Relaxed structures from a DFT study of MoO2(NH)Br2 adsorbed on Mo/N-terminated β-Mo2N(001)

They can include metastable forms and reference structures, such as a clean host or a free molecule. Learned potentials proposed many of the starting structures, and made any amorphous part.

A slab (Br2HMo73N37O2), relaxed in rev-vdW-DF2 with the first 72 atoms held:
115
Lattice="12.0037 0 0 -3.0009 9.0027 0 0 0 27.5" pbc="T T F"
Mo 1.511 1.5 6
Mo 7.512 1.5 6
Mo -1.49 4.501 6
Mo 4.511 4.501 6
Mo 1.51 7.502 6
Mo 7.512 7.502 6
N 0.01 0 6.094
N 6.012 0 6.094
N 3.011 3.001 6.094
N 9.013 3.001 6.094
N 0.01 6.002 6.094
N 6.012 6.002 6.094
Mo 4.511 1.5 6.189
Mo 10.513 1.5 6.189
Mo 1.511 4.501 6.189
Mo 7.512 4.501 6.189
Mo -1.49 7.502 6.189
Mo 4.511 7.502 6.189
Mo 3.011 0 7.997
Mo 9.013 0 7.997
Mo 0.01 3.001 7.997
Mo 6.012 3.001 7.997
Mo 3.011 6.002 7.997
Mo 9.013 6.002 7.997
N 1.511 1.5 8.091
N 7.512 1.5 8.091
N -1.49 4.501 8.091
N 4.511 4.501 8.091
N 1.51 7.502 8.091
N 7.512 7.502 8.091
Mo 0.01 0 8.185
Mo 6.012 0 8.185
Mo 3.011 3.001 8.185
Mo 9.013 3.001 8.185
Mo 0.01 6.002 8.185
Mo 6.012 6.002 8.185
Mo 4.511 1.5 9.993
Mo 10.513 1.5 9.993
Mo 1.511 4.501 9.993
Mo 7.512 4.501 9.993
Mo -1.49 7.502 9.993
Mo 4.511 7.502 9.993
N 3.011 0 10.088
N 9.013 0 10.088
N 0.01 3.001 10.088
N 6.012 3.001 10.088
N 3.011 6.002 10.088
N 9.013 6.002 10.088
Mo 1.511 1.5 10.182
Mo 7.512 1.5 10.182
Mo -1.49 4.501 10.182
Mo 4.511 4.501 10.182
Mo 1.51 7.502 10.182
Mo 7.512 7.502 10.182
Mo 0.01 0 11.99
Mo 6.012 0 11.99
Mo 3.011 3.001 11.99
Mo 9.013 3.001 11.99
Mo 0.01 6.002 11.99
Mo 6.012 6.002 11.99
N 4.511 1.5 12.084
N 10.513 1.5 12.084
N 1.511 4.501 12.084
N 7.512 4.501 12.084
N -1.49 7.502 12.084
N 4.511 7.502 12.084
Mo 3.011 0 12.178
Mo 9.013 0 12.178
Mo 0.01 3.001 12.178
Mo 6.012 3.001 12.178
Mo 3.011 6.002 12.178
Mo 9.013 6.002 12.178
N 0.02 0.002 14.049
N 6.002 0.001 14.05
N 9.017 2.999 14.026
N 0.017 6.004 14.049
N 6.012 6.009 14.026
Mo 7.513 1.514 14.104
N 3.009 2.997 14.051
Mo -1.492 4.493 14.102
Mo 4.529 4.508 14.109
Mo 7.505 7.503 14.098
Mo 1.517 1.496 14.166
Mo 7.51 4.499 14.25
Mo -1.463 7.526 14.248
Mo 1.51 7.507 14.165
Mo 4.493 1.486 14.254
Mo 10.484 1.502 14.273
Mo 1.507 4.489 14.26
Mo 4.532 7.5 14.277
Mo 0.023 0.03 16.039
Mo 9.01 0.006 15.956
Mo 0.024 3.001 15.966
Mo 2.981 2.99 16.049
Mo 5.99 2.986 16.031
Mo 0.044 6.018 16.044
Mo 2.993 5.988 15.959
Mo 0 8.986 15.963
Mo 3.002 8.978 16.043
N 7.505 1.469 16.202
Mo 8.945 3.052 16.162
N -1.416 4.476 16.209
N 4.462 4.512 16.205
Mo 6.069 5.931 16.162
Mo 9.027 6.013 16.165
N 7.498 7.566 16.209
N 1.527 1.484 16.356
N 1.509 7.511 16.354
O 8.794 3.173 18.079
O 6.188 5.791 18.084
N 9.063 6.042 18.128
Mo 7.707 4.7 18.343
Br 5.683 2.682 18.587
H 9.591 6.547 18.848
Br 7.952 4.94 20.797

A slab (Br2HMo73N37O2), relaxed in rev-vdW-DF2 with the first 72 atoms held:
115
Lattice="12.0037 0 0 -3.0009 9.0027 0 0 0 27.5" pbc="T T F"
Mo 1.511 1.5 6
Mo 7.512 1.5 6
Mo -1.49 4.501 6
Mo 4.511 4.501 6
Mo 1.51 7.502 6
Mo 7.512 7.502 6
N 0.01 0 6.094
N 6.012 0 6.094
N 3.011 3.001 6.094
N 9.013 3.001 6.094
N 0.01 6.002 6.094
N 6.012 6.002 6.094
Mo 4.511 1.5 6.189
Mo 10.513 1.5 6.189
Mo 1.511 4.501 6.189
Mo 7.512 4.501 6.189
Mo -1.49 7.502 6.189
Mo 4.511 7.502 6.189
Mo 3.011 0 7.997
Mo 9.013 0 7.997
Mo 0.01 3.001 7.997
Mo 6.012 3.001 7.997
Mo 3.011 6.002 7.997
Mo 9.013 6.002 7.997
N 1.511 1.5 8.091
N 7.512 1.5 8.091
N -1.49 4.501 8.091
N 4.511 4.501 8.091
N 1.51 7.502 8.091
N 7.512 7.502 8.091
Mo 0.01 0 8.185
Mo 6.012 0 8.185
Mo 3.011 3.001 8.185
Mo 9.013 3.001 8.185
Mo 0.01 6.002 8.185
Mo 6.012 6.002 8.185
Mo 4.511 1.5 9.993
Mo 10.513 1.5 9.993
Mo 1.511 4.501 9.993
Mo 7.512 4.501 9.993
Mo -1.49 7.502 9.993
Mo 4.511 7.502 9.993
N 3.011 0 10.088
N 9.013 0 10.088
N 0.01 3.001 10.088
N 6.012 3.001 10.088
N 3.011 6.002 10.088
N 9.013 6.002 10.088
Mo 1.511 1.5 10.182
Mo 7.512 1.5 10.182
Mo -1.49 4.501 10.182
Mo 4.511 4.501 10.182
Mo 1.51 7.502 10.182
Mo 7.512 7.502 10.182
Mo 0.01 0 11.99
Mo 6.012 0 11.99
Mo 3.011 3.001 11.99
Mo 9.013 3.001 11.99
Mo 0.01 6.002 11.99
Mo 6.012 6.002 11.99
N 4.511 1.5 12.084
N 10.513 1.5 12.084
N 1.511 4.501 12.084
N 7.512 4.501 12.084
N -1.49 7.502 12.084
N 4.511 7.502 12.084
Mo 3.011 0 12.178
Mo 9.013 0 12.178
Mo 0.01 3.001 12.178
Mo 6.012 3.001 12.178
Mo 3.011 6.002 12.178
Mo 9.013 6.002 12.178
N 3.006 3.005 14.041
N 6.031 5.994 14.044
N -3 9 14.047
N 3.017 8.995 14.022
Mo 1.516 1.502 14.08
Mo 7.498 1.488 14.108
N 9.014 3.002 14.056
Mo 4.508 4.493 14.084
N -0.01 6.013 14.051
Mo 1.518 7.52 14.105
Mo 4.499 1.512 14.234
Mo -1.5 4.507 14.166
Mo 7.516 7.501 14.164
Mo 10.5 1.489 14.266
Mo 1.523 4.532 14.259
Mo 7.533 4.511 14.265
Mo -1.511 7.49 14.265
Mo 4.512 7.481 14.258
Mo -0.001 3.003 15.955
Mo 9.06 3.005 16.049
Mo 0.017 5.957 16.039
Mo 3.015 6.003 15.954
Mo 6.026 6.029 16.036
Mo 9.017 5.999 15.969
Mo 6.019 8.997 15.972
Mo 8.972 8.993 16.044
Mo 5.985 0.019 16.099
Mo 3.074 0.062 16.14
Mo 5.957 2.924 16.145
N 1.439 1.509 16.19
N 7.578 1.484 16.205
Mo 3.043 2.973 16.203
N 4.524 4.556 16.203
N 1.509 7.451 16.206
N -1.494 4.513 16.363
N 7.524 7.486 16.357
O 3.191 0.095 18.054
O 5.917 2.796 18.059
N 3.011 3.003 18.147
Mo 4.369 1.633 18.184
Br 3.338 8.658 18.612
H 2.565 3.462 18.946
Br 4.188 1.807 20.687

A slab (Br2HMo73N37O2), relaxed in rev-vdW-DF2 with the first 72 atoms held:
115
Lattice="12.0037 0 0 -3.0009 9.0027 0 0 0 27.5" pbc="T T F"
Mo 1.511 1.5 6
Mo 7.512 1.5 6
Mo -1.49 4.501 6
Mo 4.511 4.501 6
Mo 1.51 7.502 6
Mo 7.512 7.502 6
N 0.01 0 6.094
N 6.012 0 6.094
N 3.011 3.001 6.094
N 9.013 3.001 6.094
N 0.01 6.002 6.094
N 6.012 6.002 6.094
Mo 4.511 1.5 6.189
Mo 10.513 1.5 6.189
Mo 1.511 4.501 6.189
Mo 7.512 4.501 6.189
Mo -1.49 7.502 6.189
Mo 4.511 7.502 6.189
Mo 3.011 0 7.997
Mo 9.013 0 7.997
Mo 0.01 3.001 7.997
Mo 6.012 3.001 7.997
Mo 3.011 6.002 7.997
Mo 9.013 6.002 7.997
N 1.511 1.5 8.091
N 7.512 1.5 8.091
N -1.49 4.501 8.091
N 4.511 4.501 8.091
N 1.51 7.502 8.091
N 7.512 7.502 8.091
Mo 0.01 0 8.185
Mo 6.012 0 8.185
Mo 3.011 3.001 8.185
Mo 9.013 3.001 8.185
Mo 0.01 6.002 8.185
Mo 6.012 6.002 8.185
Mo 4.511 1.5 9.993
Mo 10.513 1.5 9.993
Mo 1.511 4.501 9.993
Mo 7.512 4.501 9.993
Mo -1.49 7.502 9.993
Mo 4.511 7.502 9.993
N 3.011 0 10.088
N 9.013 0 10.088
N 0.01 3.001 10.088
N 6.012 3.001 10.088
N 3.011 6.002 10.088
N 9.013 6.002 10.088
Mo 1.511 1.5 10.182
Mo 7.512 1.5 10.182
Mo -1.49 4.501 10.182
Mo 4.511 4.501 10.182
Mo 1.51 7.502 10.182
Mo 7.512 7.502 10.182
Mo 0.01 0 11.99
Mo 6.012 0 11.99
Mo 3.011 3.001 11.99
Mo 9.013 3.001 11.99
Mo 0.01 6.002 11.99
Mo 6.012 6.002 11.99
N 4.511 1.5 12.084
N 10.513 1.5 12.084
N 1.511 4.501 12.084
N 7.512 4.501 12.084
N -1.49 7.502 12.084
N 4.511 7.502 12.084
Mo 3.011 0 12.178
Mo 9.013 0 12.178
Mo 0.01 3.001 12.178
Mo 6.012 3.001 12.178
Mo 3.011 6.002 12.178
Mo 9.013 6.002 12.178
N 9.009 3.006 14.047
N 6.018 6.013 14.025
N -2.991 9.001 14.034
Mo 1.497 1.48 14.149
Mo 7.505 1.506 14.136
N 3.018 3.003 14.06
Mo -1.484 4.491 14.136
Mo 4.531 4.524 14.146
N 0.014 6.002 14.061
Mo 7.514 7.498 14.136
N 3.011 8.997 14.061
Mo 1.512 7.502 14.172
Mo 4.517 1.505 14.265
Mo 10.523 1.493 14.272
Mo 1.507 4.497 14.259
Mo 7.478 4.482 14.271
Mo -1.482 7.527 14.265
Mo 4.518 7.49 14.279
Mo 3.039 0.005 15.964
Mo 9.011 0.024 16.006
Mo 0.025 3.017 15.962
Mo 3 3.001 16.047
Mo 5.998 2.982 15.97
Mo 9.015 2.982 16.035
Mo 2.981 6.001 15.965
Mo 9.036 5.994 16.03
Mo 0.085 0.06 16.148
Mo 5.958 5.929 16.101
Mo 0.009 6.011 16.051
Mo 3.003 8.98 16.052
N 7.487 7.5 16.227
N 1.556 1.525 16.306
N 7.471 1.52 16.268
N -1.461 4.455 16.283
N 4.458 4.476 16.287
N 1.505 7.498 16.356
N 9.108 6.123 18.045
O -2.928 8.872 18.087
H 9.58 5.405 18.607
Br 9.038 0.275 18.656
Br 6.015 5.79 18.734
Mo 8.047 7.507 18.843
O 8.357 7.442 20.489

A slab (Br2HMo73N37O2), relaxed in rev-vdW-DF2 with the first 72 atoms held:
115
Lattice="12.0037 0 0 -3.0009 9.0027 0 0 0 27.5" pbc="T T F"
Mo 1.511 1.5 6
Mo 7.512 1.5 6
Mo -1.49 4.501 6
Mo 4.511 4.501 6
Mo 1.51 7.502 6
Mo 7.512 7.502 6
N 0.01 0 6.094
N 6.012 0 6.094
N 3.011 3.001 6.094
N 9.013 3.001 6.094
N 0.01 6.002 6.094
N 6.012 6.002 6.094
Mo 4.511 1.5 6.189
Mo 10.513 1.5 6.189
Mo 1.511 4.501 6.189
Mo 7.512 4.501 6.189
Mo -1.49 7.502 6.189
Mo 4.511 7.502 6.189
Mo 3.011 0 7.997
Mo 9.013 0 7.997
Mo 0.01 3.001 7.997
Mo 6.012 3.001 7.997
Mo 3.011 6.002 7.997
Mo 9.013 6.002 7.997
N 1.511 1.5 8.091
N 7.512 1.5 8.091
N -1.49 4.501 8.091
N 4.511 4.501 8.091
N 1.51 7.502 8.091
N 7.512 7.502 8.091
Mo 0.01 0 8.185
Mo 6.012 0 8.185
Mo 3.011 3.001 8.185
Mo 9.013 3.001 8.185
Mo 0.01 6.002 8.185
Mo 6.012 6.002 8.185
Mo 4.511 1.5 9.993
Mo 10.513 1.5 9.993
Mo 1.511 4.501 9.993
Mo 7.512 4.501 9.993
Mo -1.49 7.502 9.993
Mo 4.511 7.502 9.993
N 3.011 0 10.088
N 9.013 0 10.088
N 0.01 3.001 10.088
N 6.012 3.001 10.088
N 3.011 6.002 10.088
N 9.013 6.002 10.088
Mo 1.511 1.5 10.182
Mo 7.512 1.5 10.182
Mo -1.49 4.501 10.182
Mo 4.511 4.501 10.182
Mo 1.51 7.502 10.182
Mo 7.512 7.502 10.182
Mo 0.01 0 11.99
Mo 6.012 0 11.99
Mo 3.011 3.001 11.99
Mo 9.013 3.001 11.99
Mo 0.01 6.002 11.99
Mo 6.012 6.002 11.99
N 4.511 1.5 12.084
N 10.513 1.5 12.084
N 1.511 4.501 12.084
N 7.512 4.501 12.084
N -1.49 7.502 12.084
N 4.511 7.502 12.084
Mo 3.011 0 12.178
Mo 9.013 0 12.178
Mo 0.01 3.001 12.178
Mo 6.012 3.001 12.178
Mo 3.011 6.002 12.178
Mo 9.013 6.002 12.178
N 5.987 0.011 14.032
N 9.019 2.99 14.03
N 0.01 6.004 14.044
Mo 7.499 1.512 14.075
N 3.015 3.007 14.061
Mo -1.487 4.487 14.13
Mo 4.51 4.524 14.15
N 6.013 6.009 14.063
Mo 7.487 7.516 14.124
N -2.975 8.995 14.05
Mo 1.51 1.51 14.167
Mo 1.507 4.487 14.239
Mo 1.508 7.517 14.159
Mo 4.533 7.523 14.216
Mo 4.476 1.466 14.259
Mo 10.523 1.511 14.268
Mo 7.508 4.452 14.254
Mo -1.444 7.52 14.265
Mo 0.025 0.017 16.034
Mo 3.002 0.003 15.988
Mo 0.046 3.012 15.969
Mo 6.08 3.088 16.032
Mo 2.969 5.98 16.008
Mo 5.958 8.954 15.958
Mo 2.963 2.998 16.074
Mo 0.076 5.947 16.062
Mo 6.049 5.955 16.097
Mo 8.98 5.997 16.101
Mo 3.084 8.912 16.058
N 7.482 1.508 16.159
Mo 8.986 3.031 16.17
N -1.443 4.483 16.232
N 4.481 4.493 16.242
N 7.508 7.55 16.226
N 1.507 1.473 16.344
N 1.475 7.535 16.291
Br 4.639 7.779 18.049
O 8.797 3.011 18.12
Br 1.599 4.633 18.059
N 8.823 5.964 18.128
Mo 7.624 4.482 18.198
H 8.961 6.727 18.796
O 6.368 4.484 19.363

A slab (Br2HMo73N37O2), relaxed in rev-vdW-DF2 with the first 72 atoms held:
115
Lattice="12.0037 0 0 -3.0009 9.0027 0 0 0 27.5" pbc="T T F"
Mo 1.511 1.5 6
Mo 7.512 1.5 6
Mo -1.49 4.501 6
Mo 4.511 4.501 6
Mo 1.51 7.502 6
Mo 7.512 7.502 6
N 0.01 0 6.094
N 6.012 0 6.094
N 3.011 3.001 6.094
N 9.013 3.001 6.094
N 0.01 6.002 6.094
N 6.012 6.002 6.094
Mo 4.511 1.5 6.189
Mo 10.513 1.5 6.189
Mo 1.511 4.501 6.189
Mo 7.512 4.501 6.189
Mo -1.49 7.502 6.189
Mo 4.511 7.502 6.189
Mo 3.011 0 7.997
Mo 9.013 0 7.997
Mo 0.01 3.001 7.997
Mo 6.012 3.001 7.997
Mo 3.011 6.002 7.997
Mo 9.013 6.002 7.997
N 1.511 1.5 8.091
N 7.512 1.5 8.091
N -1.49 4.501 8.091
N 4.511 4.501 8.091
N 1.51 7.502 8.091
N 7.512 7.502 8.091
Mo 0.01 0 8.185
Mo 6.012 0 8.185
Mo 3.011 3.001 8.185
Mo 9.013 3.001 8.185
Mo 0.01 6.002 8.185
Mo 6.012 6.002 8.185
Mo 4.511 1.5 9.993
Mo 10.513 1.5 9.993
Mo 1.511 4.501 9.993
Mo 7.512 4.501 9.993
Mo -1.49 7.502 9.993
Mo 4.511 7.502 9.993
N 3.011 0 10.088
N 9.013 0 10.088
N 0.01 3.001 10.088
N 6.012 3.001 10.088
N 3.011 6.002 10.088
N 9.013 6.002 10.088
Mo 1.511 1.5 10.182
Mo 7.512 1.5 10.182
Mo -1.49 4.501 10.182
Mo 4.511 4.501 10.182
Mo 1.51 7.502 10.182
Mo 7.512 7.502 10.182
Mo 0.01 0 11.99
Mo 6.012 0 11.99
Mo 3.011 3.001 11.99
Mo 9.013 3.001 11.99
Mo 0.01 6.002 11.99
Mo 6.012 6.002 11.99
N 4.511 1.5 12.084
N 10.513 1.5 12.084
N 1.511 4.501 12.084
N 7.512 4.501 12.084
N -1.49 7.502 12.084
N 4.511 7.502 12.084
Mo 3.011 0 12.178
Mo 9.013 0 12.178
Mo 0.01 3.001 12.178
Mo 6.012 3.001 12.178
Mo 3.011 6.002 12.178
Mo 9.013 6.002 12.178
N 9.009 3.003 14.023
N 6.013 6.003 14.034
N 0.012 0.005 14.053
N 6.008 0.001 14.053
Mo 7.525 1.516 14.119
N 3.006 2.999 14.052
Mo 4.526 4.516 14.117
Mo 10.493 4.486 14.12
N 0.012 6.004 14.053
Mo 7.5 7.493 14.114
Mo 1.506 1.5 14.164
Mo 1.514 7.504 14.163
Mo 4.496 1.486 14.255
Mo 10.487 1.51 14.285
Mo 1.514 4.504 14.256
Mo 7.513 4.5 14.282
Mo -1.474 7.516 14.254
Mo 4.534 7.489 14.277
Mo 0.018 0.038 16.044
Mo 3.011 -0.001 15.951
Mo 9.014 0 15.96
Mo 0.016 3.021 15.966
Mo 2.973 2.983 16.046
Mo 5.964 2.951 15.99
Mo 0.051 6.016 16.046
Mo 3.008 5.982 15.963
Mo 9.062 6.054 15.988
Mo 3.003 8.958 16.044
N 7.498 1.462 16.222
Mo 8.971 3.042 16.178
N -1.451 4.514 16.221
N 4.473 4.493 16.218
Mo 6.067 5.942 16.176
N 7.518 7.535 16.215
N 1.512 1.494 16.348
N 1.509 7.504 16.351
O 6.282 5.737 18.104
N 8.801 3.212 18.201
Br 5.607 2.654 18.607
Br 9.367 6.419 18.604
Mo 7.523 4.498 18.798
H 9.324 2.67 18.9
O 7.565 4.464 20.491
